Relaxed point defects in ZnBe4Te5 (I-4)

Each is one defect in a periodic cell, named by the atoms that it adds and removes. Nearby atoms may have rearranged, and its site needn't be the most stable one. Unless it was free, the lattice is the bulk crystal's, which may come from another functional.

One Te vacancy (Be24Te29Zn6), relaxed in r2SCAN+rVV10:
59
Lattice="4.5226 4.5226 8.5941 -4.5226 -4.5226 8.5941 9.0452 -9.0452 17.1882" pbc="T T T"
Te 1.876 -0.956 4.243
Te 2.632 -3.544 7.094
Te -0.974 -1.893 7.267
Zn 4.522 -4.506 8.622
Be 0.916 -2.668 8.605
Be 2.824 1.036 8.678
Te 0.029 -4.499 10.026
Te 1.929 -0.885 9.953
Te 3.687 2.873 10.059
Be 5.38 1.818 11.417
Be 1.803 -5.394 11.514
Be 3.634 -1.751 11.473
Be -1.484 -3.763 11.703
Te 6.402 -5.489 12.787
Te 2.63 -3.515 12.847
Te 4.536 0.031 12.886
Te -0.957 -1.852 13.008
Zn 4.531 -4.52 14.33
Be 6.3 -0.877 14.331
Be 2.757 0.876 14.337
Be -0.879 -6.271 14.372
Be 0.925 -2.657 14.405
Te 7.264 -8.085 15.756
Te 0.017 -4.475 15.79
Te 1.827 -0.832 15.776
Te 3.584 -6.414 15.866
Te 5.472 -2.61 15.853
Be 5.444 -7.323 17.167
Be 1.795 -5.404 17.209
Be 7.262 -3.6 17.195
Be 3.592 -1.748 17.161
Te 6.405 -5.482 18.525
Te 2.64 -3.54 18.54
Te 4.512 -9.085 18.635
Te 0.964 -7.136 18.726
Te 8.082 -1.883 18.733
Be 6.348 -9.977 20.025
Be 9.942 -2.759 20.042
Be 2.747 -8.153 20.062
Zn 4.504 -4.505 20.078
Be 7.863 -6.159 20.261
Te 7.157 -8.106 21.422
Te 9.075 -4.524 21.524
Te 3.571 -6.419 21.594
Te 5.485 -2.618 21.607
Be 3.585 -10.842 22.91
Zn 9.054 -9.01 22.992
Be 5.412 -7.271 22.952
Be 10.861 -5.395 23.026
Be 7.261 -3.624 22.966
Te 6.408 -5.493 24.294
Te 4.497 -9.069 24.356
Te 10.017 -7.137 24.503
Be 6.144 -10.215 25.814
Be 8.106 -6.379 25.821
Zn 5.07 -12.412 26.082
Te 7.066 -8.251 27.123
Zn 9.051 -9.01 28.641
Te 10.012 -7.139 30.175
